Relaxed structures from a DFT study of interstitial S inside the layer in free-standing monolayer 2H-MoS2

They can include metastable forms and reference structures, such as a clean host or a free molecule. Learned potentials proposed many of the starting structures, and made any amorphous part.

A slab (Mo36S73, charge -2), relaxed in HSE06:
109
Lattice="18.902 0 0 -9.451 16.3696 0 0 0 19" pbc="T T F"
S 0.005 1.819 6.836
S 6.293 1.816 6.943
S 9.451 1.815 6.941
S 12.609 1.816 6.943
S 4.724 4.546 6.943
S 7.874 4.543 6.941
S 11.026 4.543 6.941
S 14.175 4.548 6.944
S -3.145 7.271 6.942
S -0.001 7.258 6.948
S 3.144 7.27 6.943
S 6.297 7.276 6.941
S 9.45 7.275 6.941
S 12.604 7.277 6.941
S -4.722 10.006 6.941
S -1.573 10.001 6.944
S 1.573 10.001 6.944
S 4.722 10.006 6.942
S 7.873 10.006 6.941
S 11.029 10.006 6.941
S -6.301 12.739 6.943
S -3.152 12.735 6.944
S 0 12.732 6.943
S 3.152 12.735 6.944
S 6.302 12.74 6.943
S 9.451 12.732 6.944
S -4.74 15.468 6.947
S -1.579 15.459 6.944
S 1.579 15.46 6.944
S 4.741 15.47 6.948
S 3.123 1.826 6.96
S 15.782 1.831 6.963
S -1.572 4.514 6.965
S 1.568 4.52 6.96
S -7.9 15.48 6.964
S 7.899 15.48 6.962
Mo 3.143 0.004 8.499
Mo 12.606 -0.001 8.492
Mo 15.761 0.006 8.499
Mo -0.002 0.115 8.51
Mo -1.47 2.666 8.511
Mo 1.484 2.676 8.507
Mo 4.733 2.74 8.494
Mo 7.874 2.723 8.488
Mo 11.027 2.722 8.489
Mo 14.165 2.744 8.495
Mo -0.001 5.447 8.499
Mo 3.164 5.456 8.494
Mo 6.3 5.456 8.488
Mo 9.45 5.454 8.487
Mo 12.599 5.458 8.488
Mo 15.732 5.461 8.495
Mo -4.72 8.187 8.489
Mo -1.572 8.182 8.492
Mo 1.571 8.181 8.492
Mo 4.72 8.186 8.488
Mo 7.873 8.185 8.487
Mo 11.027 8.186 8.487
Mo -6.296 10.917 8.489
Mo -3.149 10.914 8.489
Mo 0 10.913 8.49
Mo 3.148 10.914 8.489
Mo 6.296 10.917 8.489
Mo 9.451 10.912 8.488
Mo -4.726 13.645 8.492
Mo -1.575 13.641 8.49
Mo 1.575 13.641 8.49
Mo 4.726 13.646 8.492
Mo 7.884 13.626 8.495
Mo 11.02 13.624 8.494
Mo -3.155 16.367 8.492
Mo 0 16.367 8.489
S 3.14 1.825 10.047
S 6.298 1.817 10.04
S 9.451 1.816 10.035
S 12.603 1.817 10.041
S 15.762 1.828 10.048
S -1.579 4.533 10.046
S 1.575 4.535 10.048
S 4.729 4.549 10.04
S 7.875 4.545 10.034
S 11.025 4.545 10.034
S 14.17 4.551 10.04
S -3.148 7.275 10.042
S -0.001 7.265 10.042
S 3.147 7.273 10.04
S 6.299 7.276 10.034
S 9.45 7.275 10.032
S 12.602 7.277 10.034
S -4.723 10.005 10.036
S -1.574 10.003 10.037
S 1.573 10.003 10.037
S 4.723 10.005 10.035
S 7.874 10.004 10.034
S 11.028 10.004 10.034
S -6.3 12.734 10.041
S -3.15 12.733 10.037
S 0 12.732 10.037
S 3.15 12.734 10.037
S 6.301 12.735 10.041
S 9.451 12.725 10.04
S -7.889 15.465 10.046
S -4.734 15.464 10.042
S -1.577 15.459 10.037
S 1.576 15.459 10.037
S 4.735 15.466 10.042
S 7.887 15.465 10.049
S 0.006 1.82 10.187
S 0.021 1.822 12.164

A slab (Mo36S73, charge -2, net moment 2 μB), relaxed in HSE06:
109
Lattice="18.902 0 0 -9.451 16.3696 0 0 0 19" pbc="T T F"
S 15.497 2.443 7.596
S 8.293 14.925 7.593
S 0.2 1.934 7.74
S -1.578 4.821 7.828
S -7.637 15.32 7.827
S 3.256 1.826 7.948
S 1.634 4.633 7.948
S 14.077 4.7 8.04
S -3.179 7.381 8.048
S 0.015 7.376 8.021
S 9.535 12.568 8.039
S -6.222 12.653 8.048
S -4.63 15.422 8.022
S 6.348 1.821 8.074
S 9.444 1.82 8.122
S 12.526 1.785 8.098
S 4.768 4.57 8.064
S 7.89 4.557 8.13
S 11.004 4.565 8.14
S 3.176 7.314 8.074
S 6.317 7.282 8.129
S 12.579 7.318 8.129
S -4.715 10.009 8.11
S -1.572 10.04 8.085
S 1.573 10.025 8.093
S 4.723 9.996 8.121
S 7.881 9.975 8.139
S 11.053 9.962 8.128
S -3.117 12.715 8.086
S -0.004 12.729 8.109
S 3.112 12.707 8.124
S 6.235 12.682 8.096
S -1.557 15.447 8.094
S 1.535 15.439 8.125
S 16.932 0.676 8.213
S 9.452 7.275 8.159
S 4.648 15.415 8.152
Mo -1.618 2.939 9.194
Mo -9.287 16.225 9.193
Mo 1.631 2.76 9.41
Mo 14.122 2.841 9.502
Mo -3.148 5.538 9.529
Mo 0.007 5.509 9.485
Mo 7.946 13.536 9.5
Mo -7.803 13.602 9.528
Mo -6.251 16.348 9.485
Mo 4.74 2.725 9.579
Mo 3.155 5.47 9.579
Mo -1.573 8.215 9.607
Mo 1.578 8.198 9.617
Mo -4.697 13.627 9.607
Mo -3.137 16.364 9.617
Mo 7.873 2.729 9.663
Mo 11.011 2.729 9.667
Mo 6.3 5.456 9.66
Mo 9.443 5.458 9.697
Mo 12.579 5.519 9.673
Mo -4.723 8.212 9.662
Mo 4.726 8.181 9.662
Mo 7.874 8.176 9.697
Mo 11.033 8.188 9.704
Mo -6.275 10.9 9.662
Mo -3.139 10.919 9.653
Mo -0.006 10.912 9.653
Mo 3.13 10.89 9.665
Mo 6.295 10.898 9.666
Mo 9.495 10.862 9.672
Mo -1.578 13.635 9.654
Mo 1.541 13.621 9.678
Mo 4.656 13.6 9.69
Mo 3.08 16.328 9.691
Mo -0.03 16.362 9.666
Mo 6.018 16.208 9.852
S -0.09 1.765 10.722
S 15.806 1.94 10.897
S 8.008 15.447 10.895
S 3.091 1.806 11.037
S -1.556 4.515 10.974
S 1.535 4.501 11.036
S -7.892 15.491 10.973
S 14.212 4.582 11.118
S -0.003 7.242 11.119
S 9.499 12.745 11.117
S -4.755 15.473 11.119
S 6.268 1.811 11.171
S 9.44 1.816 11.216
S 12.649 1.849 11.158
S 4.688 4.525 11.152
S 7.854 4.537 11.224
S 11.032 4.544 11.229
S 3.128 7.25 11.17
S -3.121 7.27 11.158
S 6.282 7.261 11.224
S 12.623 7.299 11.242
S -4.702 10.016 11.217
S -1.572 9.992 11.194
S 1.557 9.976 11.2
S 4.718 9.995 11.215
S 7.877 10.01 11.228
S 11.058 10.01 11.242
S -3.158 12.739 11.194
S -0.026 12.716 11.218
S 3.103 12.679 11.229
S -6.29 12.759 11.158
S 6.352 12.758 11.156
S 1.506 15.444 11.23
S -1.607 15.457 11.2
S 9.448 7.273 11.251
S 4.501 15.329 11.407

A slab (Mo36S73), relaxed in r2SCAN+rVV10:
109
Lattice="19.0338 0 0 -9.5169 16.4837 0 0 0 19" pbc="T T F"
S 7.93 15.568 7.001
S 0.004 1.828 8.877
S 3.172 1.831 8.875
S 6.345 1.833 8.871
S 9.518 1.833 8.871
S 12.69 1.831 8.875
S 15.858 1.829 8.878
S -1.586 4.574 8.872
S 1.588 4.578 8.871
S 4.76 4.578 8.871
S 7.931 4.579 8.871
S 11.103 4.578 8.871
S 14.275 4.578 8.871
S -3.172 7.325 8.867
S 0.001 7.325 8.867
S 3.174 7.325 8.869
S 6.346 7.326 8.871
S 9.517 7.326 8.871
S 12.689 7.326 8.869
S -4.759 10.074 8.867
S -1.586 10.073 8.866
S 1.588 10.074 8.867
S 4.76 10.073 8.871
S 7.931 10.074 8.875
S 11.103 10.073 8.871
S -6.348 12.823 8.872
S -3.173 12.821 8.867
S 0.001 12.821 8.867
S 3.177 12.823 8.872
S 6.349 12.819 8.878
S 9.513 12.819 8.878
S -7.931 15.572 8.877
S -4.758 15.569 8.871
S -1.586 15.569 8.869
S 1.586 15.569 8.871
S 4.76 15.573 8.878
S 7.931 15.568 8.928
Mo 0.028 0.016 10.447
Mo 6.346 0 10.426
Mo 9.517 0 10.426
Mo 15.834 0.016 10.448
Mo -1.586 2.745 10.433
Mo 4.76 2.748 10.428
Mo 7.931 2.747 10.427
Mo 11.103 2.748 10.428
Mo 1.585 2.751 10.431
Mo 14.278 2.751 10.431
Mo -3.173 5.495 10.425
Mo 0.001 5.495 10.425
Mo 3.173 5.495 10.426
Mo 6.345 5.495 10.427
Mo 9.517 5.495 10.427
Mo 12.689 5.495 10.426
Mo -4.757 8.242 10.423
Mo -1.586 8.242 10.422
Mo 1.586 8.242 10.423
Mo 4.759 8.241 10.426
Mo 7.931 8.241 10.428
Mo 11.104 8.241 10.426
Mo -6.344 10.988 10.425
Mo -3.172 10.989 10.422
Mo 0.001 10.989 10.422
Mo 3.173 10.988 10.425
Mo 6.341 10.989 10.431
Mo 9.522 10.989 10.431
Mo -7.932 13.738 10.433
Mo -4.757 13.737 10.425
Mo -1.586 13.736 10.423
Mo 1.585 13.737 10.425
Mo 4.761 13.738 10.433
Mo 7.931 13.704 10.447
Mo -6.342 16.48 10.431
Mo 3.17 16.48 10.431
S 0.004 1.847 11.998
S 3.174 1.832 11.985
S 6.346 1.831 11.983
S 9.517 1.831 11.983
S 12.689 1.832 11.985
S 15.859 1.847 11.998
S -1.586 4.582 11.981
S 1.587 4.584 11.983
S 4.759 4.58 11.983
S 7.931 4.579 11.983
S 11.104 4.58 11.983
S 14.275 4.584 11.983
S -3.171 7.328 11.979
S 0 7.328 11.979
S 3.171 7.327 11.981
S 6.345 7.326 11.983
S 9.518 7.326 11.983
S 12.691 7.327 11.981
S -4.756 10.073 11.979
S -1.586 10.073 11.977
S 1.585 10.073 11.979
S 4.755 10.07 11.983
S 7.931 10.072 11.985
S 11.108 10.07 11.983
S -6.341 12.819 11.981
S -3.17 12.819 11.979
S -0.001 12.819 11.979
S 3.17 12.819 11.981
S 6.333 12.81 11.998
S 9.529 12.81 11.998
S -7.915 15.563 11.998
S -4.753 15.566 11.983
S -1.586 15.566 11.981
S 1.582 15.566 11.983
S 4.744 15.563 11.999
S 7.931 15.568 11.972

A slab (Mo36S73), relaxed in HSE06:
109
Lattice="18.902 0 0 -9.451 16.3696 0 0 0 19" pbc="T T F"
S 7.873 15.461 7.007
S 0.005 1.819 8.889
S 3.151 1.819 8.888
S 6.301 1.82 8.886
S 9.452 1.82 8.886
S 12.602 1.819 8.889
S 15.748 1.818 8.889
S -1.575 4.543 8.886
S 1.577 4.548 8.885
S 4.727 4.546 8.886
S 7.876 4.547 8.886
S 11.026 4.547 8.886
S 14.176 4.548 8.885
S -3.15 7.275 8.882
S 0 7.275 8.882
S 3.152 7.275 8.884
S 6.302 7.275 8.886
S 9.45 7.275 8.886
S 12.601 7.275 8.884
S -4.726 10.004 8.882
S -1.575 10.004 8.882
S 1.576 10.004 8.882
S 4.726 10.002 8.885
S 7.876 10.003 8.889
S 11.026 10.002 8.885
S -6.303 12.733 8.886
S -3.15 12.732 8.882
S 0.001 12.733 8.882
S 3.154 12.734 8.886
S 6.304 12.728 8.889
S 9.449 12.728 8.89
S -7.873 15.464 8.889
S -4.724 15.461 8.885
S -1.575 15.461 8.884
S 1.575 15.461 8.885
S 4.724 15.464 8.889
S 7.875 15.459 8.934
Mo 0.026 0.015 10.446
Mo 6.302 0 10.433
Mo 9.451 0 10.433
Mo 15.726 0.015 10.447
Mo -1.575 2.726 10.436
Mo 1.574 2.732 10.436
Mo 4.727 2.728 10.434
Mo 7.876 2.728 10.434
Mo 11.026 2.729 10.435
Mo 14.179 2.732 10.437
Mo -3.151 5.457 10.432
Mo 0.001 5.457 10.431
Mo 3.151 5.457 10.433
Mo 6.301 5.456 10.434
Mo 9.451 5.456 10.434
Mo 12.601 5.457 10.433
Mo -4.725 8.185 10.43
Mo -1.575 8.185 10.429
Mo 1.575 8.185 10.43
Mo 4.726 8.184 10.433
Mo 7.876 8.184 10.435
Mo 11.026 8.184 10.433
Mo -6.3 10.912 10.432
Mo -3.15 10.913 10.429
Mo 0.001 10.913 10.429
Mo 3.151 10.912 10.431
Mo 6.297 10.912 10.437
Mo 9.455 10.912 10.437
Mo -7.877 13.642 10.437
Mo -4.724 13.641 10.431
Mo -1.575 13.641 10.43
Mo 1.575 13.642 10.431
Mo 4.728 13.643 10.437
Mo 7.877 13.611 10.447
Mo -6.298 16.366 10.436
Mo 3.148 16.366 10.437
S 0.003 1.832 11.992
S 3.151 1.819 11.982
S 6.301 1.818 11.981
S 9.451 1.818 11.982
S 12.602 1.819 11.982
S 15.75 1.833 11.993
S -1.575 4.549 11.979
S 4.726 4.547 11.981
S 7.876 4.547 11.982
S 11.027 4.548 11.982
S 1.576 4.551 11.981
S 14.176 4.552 11.982
S -3.149 7.277 11.978
S 0 7.276 11.978
S 3.149 7.276 11.979
S 6.3 7.275 11.982
S 9.452 7.275 11.982
S 12.603 7.276 11.98
S -4.724 10.004 11.978
S -1.575 10.004 11.976
S 1.574 10.004 11.978
S 4.722 10.001 11.982
S 7.876 10.003 11.983
S 11.03 10.001 11.982
S -6.298 12.731 11.979
S -3.149 12.731 11.978
S 0 12.731 11.978
S 3.149 12.731 11.979
S 6.29 12.723 11.992
S 9.462 12.722 11.993
S -7.862 15.456 11.992
S -4.721 15.458 11.981
S -1.575 15.459 11.979
S 1.572 15.458 11.981
S 4.713 15.455 11.993
S 7.876 15.46 11.966

A slab (Mo36S73, charge +2), relaxed in HSE06:
109
Lattice="18.902 0 0 -9.451 16.3696 0 0 0 19" pbc="T T F"
S 6.315 1.823 7.944
S 9.437 1.823 7.944
S 4.737 4.554 7.949
S 7.876 4.552 7.944
S 11.015 4.554 7.949
S -1.575 4.723 7.877
S -3.164 7.328 7.944
S 0.015 7.328 7.944
S 3.161 7.286 7.944
S 6.306 7.273 7.944
S 9.447 7.273 7.944
S 12.591 7.286 7.944
S -4.721 10.006 7.941
S -1.575 10.018 7.941
S 1.571 10.006 7.941
S 4.722 9.989 7.944
S 7.876 9.99 7.949
S 11.03 9.989 7.944
S -6.262 12.693 7.944
S -3.138 12.725 7.941
S -0.012 12.725 7.941
S 3.113 12.693 7.944
S -7.723 15.372 7.877
S -4.673 15.446 7.944
S 1.523 15.446 7.944
S 4.573 15.372 7.877
S -1.575 15.455 7.941
S 3.19 1.817 7.953
S 12.562 1.818 7.953
S 0.084 1.867 7.954
S 15.668 1.867 7.954
S 1.594 4.582 7.953
S 14.158 4.582 7.953
S 6.28 12.698 7.953
S 9.472 12.698 7.953
S 7.876 15.363 7.955
Mo 6.325 0.001 9.497
Mo 9.428 0.001 9.497
S 17.327 0.909 9.507
Mo 4.75 2.73 9.498
Mo 7.876 2.736 9.497
Mo 11.002 2.73 9.498
Mo 1.642 2.766 9.5
Mo 14.11 2.767 9.5
Mo -1.575 3.067 9.502
Mo -3.153 5.525 9.499
Mo 0.003 5.525 9.499
Mo 3.164 5.477 9.498
Mo 6.307 5.46 9.497
Mo 9.445 5.46 9.497
Mo 12.588 5.477 9.498
Mo -4.738 8.205 9.497
Mo -1.575 8.216 9.497
Mo 1.588 8.205 9.497
Mo 4.732 8.181 9.497
Mo 7.876 8.177 9.497
Mo 11.02 8.181 9.497
Mo -6.289 10.892 9.497
Mo -3.146 10.915 9.497
Mo -0.003 10.915 9.497
Mo 3.14 10.892 9.497
Mo 6.29 10.891 9.498
Mo 9.462 10.891 9.498
Mo -7.817 13.604 9.499
Mo -4.698 13.625 9.497
Mo -1.575 13.637 9.497
Mo 1.548 13.626 9.497
Mo 4.668 13.604 9.499
Mo 7.876 13.565 9.5
Mo -9.157 16.2 9.502
Mo 6.007 16.2 9.502
Mo -6.239 16.338 9.499
Mo 3.09 16.338 9.499
S 3.192 1.817 11.045
S 6.316 1.823 11.05
S 9.436 1.823 11.05
S 12.56 1.817 11.045
S 1.595 4.584 11.045
S 4.738 4.554 11.046
S 7.876 4.552 11.049
S 11.014 4.554 11.046
S 14.157 4.584 11.045
S 3.162 7.287 11.05
S 6.306 7.273 11.049
S 9.447 7.273 11.049
S 12.591 7.287 11.05
S 4.721 9.988 11.05
S 7.876 9.989 11.046
S 11.031 9.988 11.05
S 6.279 12.696 11.045
S 9.473 12.697 11.045
S 0.086 1.869 11.051
S 15.666 1.869 11.051
S -1.575 4.727 11.123
S -3.164 7.329 11.051
S 0.015 7.329 11.051
S -4.72 10.006 11.052
S -1.575 10.018 11.052
S 1.571 10.006 11.052
S -6.261 12.692 11.051
S -3.137 12.724 11.052
S -0.012 12.724 11.052
S 3.111 12.692 11.051
S -7.72 15.37 11.123
S -4.671 15.446 11.051
S 1.522 15.446 11.051
S 4.57 15.37 11.123
S 7.876 15.36 11.051
S -1.575 15.454 11.052

A slab (Mo36S73, charge +1, net moment 1 μB), relaxed in HSE06:
109
Lattice="18.902 0 0 -9.451 16.3696 0 0 0 19" pbc="T T F"
S 0.266 1.972 7.81
S 15.487 1.972 7.81
S 7.876 15.154 7.81
S -1.575 4.805 7.865
S -7.653 15.331 7.866
S 4.503 15.331 7.866
S 3.255 1.824 8.006
S 12.497 1.824 8.006
S 1.632 4.635 8.006
S 14.12 4.635 8.006
S -3.171 7.361 8.039
S 0.021 7.361 8.039
S 6.253 12.639 8.006
S 9.499 12.639 8.006
S -6.236 12.671 8.039
S 3.087 12.671 8.039
S -4.641 15.435 8.039
S 1.491 15.435 8.039
S 6.334 1.821 8.068
S 9.418 1.821 8.068
S 4.757 4.565 8.07
S 7.876 4.555 8.088
S 10.995 4.565 8.07
S 3.169 7.303 8.068
S 6.307 7.272 8.088
S 9.445 7.272 8.088
S 12.583 7.303 8.068
S -4.716 10.009 8.069
S -1.575 10.029 8.067
S 1.566 10.009 8.069
S 4.711 9.974 8.068
S 7.876 9.968 8.07
S 11.041 9.974 8.068
S -3.128 12.719 8.067
S -0.022 12.719 8.067
S -1.575 15.449 8.069
S 17.327 0.909 8.829
Mo -1.575 3.042 9.365
Mo -9.179 16.213 9.365
Mo 6.03 16.213 9.365
Mo 1.668 2.782 9.505
Mo 14.084 2.782 9.505
Mo -3.151 5.52 9.539
Mo 0.001 5.52 9.539
Mo 7.876 13.535 9.505
Mo -7.821 13.609 9.539
Mo 4.671 13.609 9.539
Mo -6.245 16.338 9.539
Mo 3.095 16.338 9.539
Mo 6.323 -0.001 9.618
Mo 9.429 -0.001 9.618
Mo 4.758 2.728 9.603
Mo 7.876 2.733 9.633
Mo 10.994 2.729 9.603
Mo 3.167 5.484 9.603
Mo 6.308 5.46 9.637
Mo 9.444 5.461 9.637
Mo 12.585 5.484 9.603
Mo -4.735 8.205 9.618
Mo -1.575 8.215 9.603
Mo 1.586 8.205 9.618
Mo 4.73 8.182 9.633
Mo 7.876 8.177 9.637
Mo 11.022 8.182 9.633
Mo -6.288 10.894 9.618
Mo -3.146 10.916 9.627
Mo -0.004 10.916 9.627
Mo 3.138 10.894 9.618
Mo 6.285 10.885 9.603
Mo 9.467 10.885 9.603
Mo -4.699 13.626 9.603
Mo -1.575 13.636 9.627
Mo 1.549 13.626 9.603
S 0.01 1.824 10.891
S 15.742 1.824 10.891
S 7.876 15.449 10.891
S 3.15 1.809 11.097
S 12.602 1.809 11.097
S -1.575 4.605 11.096
S 1.566 4.552 11.097
S 14.186 4.552 11.097
S -3.152 7.285 11.141
S 0.002 7.285 11.141
S -6.293 12.726 11.141
S 3.143 12.726 11.141
S 6.292 12.737 11.097
S 9.46 12.737 11.097
S -7.825 15.431 11.096
S 4.676 15.431 11.096
S -4.716 15.457 11.141
S 1.566 15.457 11.141
S 6.303 1.817 11.174
S 9.449 1.817 11.174
S 4.721 4.544 11.164
S 7.876 4.548 11.19
S 11.031 4.544 11.164
S 3.15 7.278 11.174
S 6.302 7.275 11.19
S 9.45 7.275 11.19
S 12.602 7.278 11.174
S -4.722 10.006 11.178
S -1.575 10.005 11.176
S 1.572 10.006 11.178
S 4.723 10.003 11.174
S 7.876 10.009 11.164
S 11.029 10.003 11.174
S -3.149 12.731 11.176
S -0.001 12.731 11.176
S -1.575 15.456 11.178

A slab (Mo36S73, charge +1, net moment 1 μB), relaxed in HSE06:
109
Lattice="18.902 0 0 -9.451 16.3696 0 0 0 19" pbc="T T F"
S 6.304 1.816 7.824
S 9.45 1.816 7.824
S 4.721 4.543 7.835
S 7.877 4.547 7.809
S 11.033 4.543 7.835
S 3.151 7.276 7.824
S 6.303 7.273 7.809
S 9.451 7.273 7.809
S 12.603 7.276 7.824
S -4.721 10.004 7.82
S -1.574 10.003 7.822
S 1.573 10.004 7.82
S 4.724 10.001 7.824
S 7.877 10.008 7.835
S 11.03 10.001 7.824
S -3.148 12.73 7.822
S 0 12.73 7.822
S -1.574 15.455 7.82
S 3.151 1.807 7.903
S 12.603 1.807 7.903
S 1.567 4.55 7.903
S 14.187 4.55 7.903
S -1.574 4.602 7.904
S -3.151 7.283 7.858
S 0.003 7.283 7.858
S -6.293 12.724 7.858
S 3.144 12.724 7.858
S 6.293 12.736 7.903
S 9.46 12.736 7.903
S -7.825 15.43 7.904
S 4.677 15.43 7.904
S -4.716 15.455 7.858
S 1.568 15.455 7.858
S 0.011 1.823 8.11
S 15.743 1.823 8.11
S 7.877 15.448 8.11
Mo 4.759 2.727 9.396
Mo 7.877 2.731 9.366
Mo 10.995 2.727 9.396
Mo 3.168 5.483 9.396
Mo 6.309 5.459 9.362
Mo 9.445 5.459 9.362
Mo 12.586 5.483 9.397
Mo -4.735 8.203 9.381
Mo -1.574 8.213 9.395
Mo 1.586 8.203 9.381
Mo 4.731 8.181 9.366
Mo 7.877 8.175 9.362
Mo 11.023 8.181 9.366
Mo -6.287 10.893 9.381
Mo -3.145 10.914 9.371
Mo -0.003 10.914 9.371
Mo 3.139 10.893 9.381
Mo 6.286 10.883 9.397
Mo 9.468 10.884 9.397
Mo -4.698 13.625 9.395
Mo -1.574 13.635 9.371
Mo 1.55 13.625 9.395
Mo -3.127 16.367 9.381
Mo -0.021 16.367 9.381
Mo 1.669 2.78 9.495
Mo 14.085 2.78 9.496
Mo -3.15 5.519 9.461
Mo 0.002 5.519 9.461
Mo 7.877 13.533 9.496
Mo -7.82 13.607 9.461
Mo 4.672 13.607 9.461
Mo -6.244 16.337 9.461
Mo 3.096 16.337 9.461
Mo -1.574 3.04 9.636
Mo -9.178 16.212 9.636
Mo 6.03 16.211 9.636
S 17.328 0.908 10.171
S 6.335 1.819 10.931
S 9.419 1.819 10.931
S 4.758 4.564 10.928
S 7.877 4.553 10.911
S 10.996 4.564 10.929
S 3.17 7.302 10.931
S 6.308 7.27 10.911
S 9.446 7.27 10.911
S 12.584 7.302 10.931
S -4.715 10.008 10.929
S -1.574 10.028 10.932
S 1.567 10.008 10.929
S 4.712 9.972 10.931
S 7.877 9.966 10.929
S 11.042 9.972 10.931
S -3.127 12.718 10.932
S -0.021 12.718 10.932
S -1.574 15.448 10.929
S 3.257 1.823 10.994
S 12.497 1.823 10.994
S 1.634 4.634 10.994
S 14.12 4.634 10.994
S -3.17 7.36 10.961
S 0.022 7.36 10.96
S 6.254 12.636 10.994
S 9.5 12.637 10.994
S -6.235 12.669 10.961
S 3.087 12.669 10.96
S -4.639 15.433 10.96
S 1.491 15.433 10.96
S -1.574 4.804 11.135
S -7.651 15.33 11.135
S 4.503 15.329 11.135
S 0.266 1.97 11.191
S 15.487 1.97 11.191
S 7.877 15.153 11.191

A slab (Mo36S73, net moment 4 μB), relaxed in HSE06:
109
Lattice="18.902 0 0 -9.451 16.3696 0 0 0 19" pbc="T T F"
S 15.59 2.353 7.607
S 8.258 15.049 7.605
S 0.203 1.937 7.749
S -1.536 4.768 7.826
S -7.666 15.384 7.825
S 3.256 1.839 7.925
S 1.646 4.628 7.925
S 6.347 1.825 8.023
S 4.771 4.573 8.013
S 14.121 4.631 7.965
S -3.162 7.345 7.981
S 3.179 7.312 8.023
S 12.586 7.296 8.028
S 0.026 7.359 7.978
S -4.718 10.008 8.021
S -1.571 10.03 8.024
S 1.572 10.021 8.045
S 11.037 9.979 8.028
S 9.496 12.641 7.964
S -6.246 12.687 7.981
S -3.125 12.722 8.024
S -4.641 15.441 7.977
S -1.562 15.449 8.045
S 16.801 0.6 8.134
S 9.446 1.811 8.064
S 12.536 1.765 8.06
S 11.008 4.544 8.05
S 7.89 4.553 8.053
S 6.313 7.284 8.053
S 9.449 7.274 8.055
S 4.716 10.002 8.064
S 7.864 9.989 8.05
S -0.007 12.728 8.062
S 3.108 12.707 8.093
S 6.221 12.701 8.06
S 1.533 15.436 8.093
S 4.627 15.403 8.151
Mo -1.559 2.904 9.246
Mo -9.293 16.296 9.244
Mo 1.642 2.767 9.41
Mo 4.753 2.736 9.54
Mo 14.144 2.78 9.488
Mo -3.135 5.503 9.48
Mo 0.025 5.505 9.464
Mo 3.171 5.476 9.541
Mo -1.573 8.203 9.547
Mo -7.828 13.631 9.479
Mo -4.709 13.634 9.547
Mo 7.904 13.586 9.488
Mo -6.247 16.367 9.464
Mo 6.313 0.001 9.57
Mo 7.881 2.735 9.602
Mo 11.014 2.728 9.607
Mo 6.314 5.464 9.593
Mo 9.454 5.461 9.605
Mo 12.594 5.483 9.57
Mo -4.726 8.197 9.567
Mo 1.582 8.195 9.57
Mo 4.734 8.185 9.602
Mo 7.881 8.184 9.605
Mo 11.03 8.187 9.593
Mo -6.291 10.906 9.567
Mo -3.151 10.913 9.579
Mo -0.012 10.906 9.601
Mo 3.127 10.885 9.621
Mo 6.294 10.902 9.607
Mo 9.47 10.893 9.57
Mo -1.587 13.634 9.601
Mo 1.532 13.616 9.642
Mo -0.036 16.363 9.621
Mo 4.651 13.585 9.671
Mo 3.065 16.333 9.671
Mo 5.998 16.194 9.877
S -0.043 1.794 10.793
S 15.827 1.927 10.926
S 8.007 15.469 10.925
S 3.125 1.821 11.021
S -1.543 4.538 10.963
S 1.565 4.524 11.021
S -7.869 15.493 10.961
S 6.286 1.821 11.123
S 12.624 1.852 11.129
S 4.717 4.542 11.108
S 11.041 4.558 11.143
S 14.21 4.561 11.059
S -3.137 7.263 11.084
S -0.001 7.256 11.079
S 3.145 7.261 11.123
S 12.615 7.281 11.132
S -4.726 10.003 11.125
S -1.59 9.986 11.13
S 7.893 10.01 11.143
S 11.038 10.012 11.131
S -6.305 12.749 11.084
S -3.174 12.728 11.13
S 6.341 12.734 11.129
S 9.48 12.753 11.059
S -4.744 15.469 11.079
S 9.44 1.826 11.162
S 7.876 4.553 11.152
S 6.306 7.272 11.152
S 9.461 7.28 11.152
S 1.55 9.972 11.153
S 4.727 9.989 11.162
S -0.045 12.706 11.171
S 3.085 12.661 11.197
S 1.481 15.439 11.197
S -1.615 15.454 11.153
S 4.467 15.31 11.395
